Relaxed structures: I-42d SiO2(100) on Fm-3m HfO2(110)

1 cell of SiO2(100) on 2 of HfO2(110), with [010] along [001]; the film is strained by +3.1% and −2.4% in the plane and +0.7% along its normal. The learned potential PET-MAD placed the film on the substrate, for up to three pairs of terminations. DFT then relaxed up to 6 Å on each side of the interface, with the rest of the substrate held and the rest of the film rigid, and the same atoms of each slab alone.

The interface (22 Hf, 76 O and 16 Si atoms), relaxed in r2SCAN+rVV10:
114
Lattice="0 5.0379 0 -7.1247 0 0 0 0 53.76" pbc="T T F"
O -5.343 1.212 7.2
O -1.781 1.212 7.2
O -5.343 3.824 7.197
O -1.781 3.824 7.197
Hf -7.124 5.034 7.455
Hf -3.561 5.034 7.455
Hf -5.342 2.517 8.852
Hf -1.779 2.517 8.852
O -7.124 1.262 9.025
O -3.561 1.262 9.025
O -7.123 3.763 9.024
O -3.56 3.763 9.024
O -5.343 1.262 10.805
O -1.78 1.262 10.805
O -5.343 3.783 10.804
O -1.781 3.783 10.804
Hf -3.563 0 10.876
Hf -0.001 0 10.876
O -3.562 1.26 12.59
O 0 1.26 12.59
Hf -5.343 2.519 12.59
Hf -1.781 2.519 12.59
O -3.562 3.779 12.59
O 0 3.779 12.59
Hf -3.562 0 14.371
Hf 0 0 14.371
O -5.343 1.26 14.371
O -1.781 1.26 14.371
O -5.343 3.779 14.371
O -1.781 3.779 14.371
O -3.562 1.26 16.152
O 0 1.26 16.152
Hf -5.343 2.519 16.152
Hf -1.781 2.519 16.152
O -3.562 3.779 16.152
O 0 3.779 16.152
Hf -3.562 0 17.934
Hf 0 0 17.934
O -5.343 1.26 17.934
O -1.781 1.26 17.934
O -5.343 3.779 17.934
O -1.781 3.779 17.934
O -3.562 1.26 19.715
O 0 1.26 19.715
Hf -5.343 2.519 19.715
Hf -1.781 2.519 19.715
O -3.562 3.779 19.715
O 0 3.779 19.715
O -5.335 4.027 21.267
O -1.769 1.383 21.44
Hf -3.589 0.014 21.506
Hf -7.101 5.026 21.495
O -1.805 3.909 21.565
O -5.35 1.411 21.659
O -6.976 3.575 23.133
Hf -1.791 2.572 23.188
O -3.758 3.532 23.197
O -3.24 1.039 23.516
O -0.273 1.084 23.52
Hf -5.393 2.281 23.54
O -1.772 3.806 24.852
O -5.312 0.9 24.954
Hf -3.744 4.641 25.041
Hf -7.044 4.768 25.068
O -5.452 3.485 25.242
O -0.407 0.69 26.697
O -3.438 4.606 26.954
O -1.829 2.63 27.661
Si -0.979 1.31 28.085
Si -2.66 3.925 28.19
O -1.765 0.09 28.827
O -7.02 1.843 29.157
O -3.638 3.338 29.322
O -5.385 0.081 30.055
Si -6.264 1.353 30.501
Si -4.523 3.86 30.56
O -5.412 2.608 31.058
O -0.096 0.866 31.706
O -3.606 4.386 31.771
O -1.816 2.623 32.496
Si -0.939 1.359 32.992
Si -2.694 3.879 32.992
O -1.819 0.102 33.502
O -0.032 1.878 34.219
O -3.603 3.359 34.218
O -5.378 0.101 34.944
Si -6.256 1.36 35.451
Si -4.502 3.878 35.451
O -5.382 2.621 35.961
O -0.04 0.84 36.676
O -3.595 4.397 36.678
O -1.815 2.62 37.402
Si -0.939 1.359 37.909
Si -2.694 3.879 37.91
O -1.819 0.102 38.419
O -0.032 1.878 39.136
O -3.603 3.359 39.135
O -5.378 0.101 39.861
Si -6.256 1.36 40.368
Si -4.502 3.878 40.368
O -5.382 2.621 40.878
O -0.044 0.851 41.599
O -3.603 4.376 41.617
O -1.765 2.657 42.403
Si -2.664 3.914 42.838
Si -0.885 1.382 42.873
O -1.825 0.146 43.353
O -7.019 1.862 44.049
O -3.62 3.352 44.062
O -5.348 0.101 44.931
Si -4.876 3.659 44.962
Si -6.494 1.249 45.506
O -5.419 2.522 45.881
O -0.33 0.715 46.545

The strained slab of I-42d SiO2(100) alone (32 O and 16 Si atoms), relaxed in r2SCAN+rVV10:
48
Lattice="0 5.0379 0 -7.1247 0 0 0 0 33.6" pbc="T T F"
O -3.949 4.493 7.044
O -1.912 2.613 7.594
Si -2.908 3.933 7.993
Si -1.256 1.484 8.434
O -1.668 5.027 8.458
O -0.055 1.843 9.39
O -3.382 3.39 9.496
O -5.365 0.057 10.135
Si -6.221 1.322 10.625
Si -4.429 3.86 10.614
O -5.332 2.587 11.059
O -0.032 0.865 11.857
O -3.616 4.388 11.911
O -1.802 2.615 12.61
Si -0.925 1.354 13.114
Si -2.68 3.873 13.114
O -1.805 0.097 13.624
O -0.018 1.873 14.341
O -3.589 3.354 14.34
O -5.364 0.096 15.066
Si -6.242 1.354 15.573
Si -4.488 3.873 15.573
O -5.368 2.616 16.083
O -0.026 0.835 16.798
O -3.581 4.391 16.8
O -1.801 2.615 17.524
Si -0.925 1.354 18.031
Si -2.68 3.873 18.032
O -1.805 0.097 18.542
O -0.018 1.873 19.258
O -3.589 3.354 19.257
O -5.364 0.096 19.983
Si -6.242 1.354 20.49
Si -4.488 3.873 20.49
O -5.368 2.616 21
O -0.03 0.845 21.722
O -3.589 4.371 21.74
O -1.751 2.652 22.525
Si -0.871 1.376 22.995
Si -2.65 3.909 22.96
O -1.811 0.141 23.475
O -7.005 1.857 24.171
O -3.606 3.346 24.184
O -5.334 0.095 25.053
Si -4.862 3.653 25.085
Si -6.48 1.243 25.628
O -5.405 2.516 26.003
O -0.316 0.71 26.668
